Relaxed structures from a DFT study of gaseous Sb(CF3)2; name: bis(trifluoromethyl)antimony

They can include metastable forms and fragments. An ion may have rearranged or come apart. Learned potentials proposed many of the starting structures.

The neutral form of Sb(CF3)2 (2 C, 6 F and 1 Sb atoms, doublet), relaxed in ωB97X-D3(BJ):
9
pbc="F F F"
Sb 0.637 0.771 -1.227
F -1.81 -0.855 -0.655
C -1.427 0.429 -0.533
F -2.273 1.17 -1.283
F -1.619 0.783 0.75
F 0.939 -1.615 0.565
C 1.466 -0.382 0.459
F 2.798 -0.53 0.282
F 1.29 0.231 1.643

The cation of Sb(CF3)2 (2 C, 6 F and 1 Sb atoms, charge +1, singlet), relaxed in ωB97X-D3(BJ):
9
pbc="F F F"
Sb 0.318 -0.076 -1.539
F -0.785 -1.593 -1.467
C -1.307 0.963 -0.279
F -2.42 0.431 -0.062
F -1.193 2.094 0.259
F 0.311 -0.916 1.321
C 1.209 -0.424 0.466
F 2.24 -1.249 0.383
F 1.626 0.77 0.919

The anion of Sb(CF3)2 (2 C, 6 F and 1 Sb atoms, charge -1, singlet), relaxed in ωB97X-D3(BJ):
9
pbc="F F F"
Sb 0.646 0.796 -1.238
F -1.847 -0.835 -0.498
C -1.417 0.461 -0.526
F -2.292 1.102 -1.372
F -1.72 0.941 0.717
F 1.076 -1.703 0.491
C 1.469 -0.397 0.428
F 2.838 -0.446 0.309
F 1.247 0.082 1.688
